Relaxed structures: GeI2 on WSe2

In the stack, the two sheets are strained by up to about 3% to share a cell.

The stack (Ge4I8Se14W7), relaxed in r2SCAN+rVV10:
33
Lattice="8.5997 0 0 4.2998 7.4475 0 0 0 24.4927" pbc="T T F"
Se 3.687 0.712 6.979
Se 9.216 1.772 6.979
Se 6.14 2.837 6.979
Se 3.071 3.899 6.981
Se 8.6 4.964 6.977
Se 5.526 6.029 6.978
Se 11.056 7.093 6.979
W 8.599 0.001 8.667
W 5.53 1.064 8.669
W 2.456 2.127 8.671
W 7.983 3.188 8.663
W 4.912 4.257 8.669
W 10.445 5.318 8.664
W 7.371 6.386 8.66
Se 8.596 4.963 10.337
Se 3.691 0.705 10.356
Se 9.21 1.773 10.359
Se 6.141 2.842 10.357
Se 3.068 3.899 10.362
Se 5.534 6.034 10.352
Se 11.057 7.088 10.359
I 2.456 1.414 14.018
I 6.762 1.41 14.017
I 4.605 5.129 14.02
I 8.915 5.139 14.038
Ge 0.31 0.173 15.745
Ge 4.611 0.17 15.747
Ge 2.462 3.896 15.746
Ge 6.76 3.894 15.748
I 4.611 2.653 17.468
I 8.908 2.651 17.467
I 6.76 6.377 17.467
I 11.059 6.377 17.467
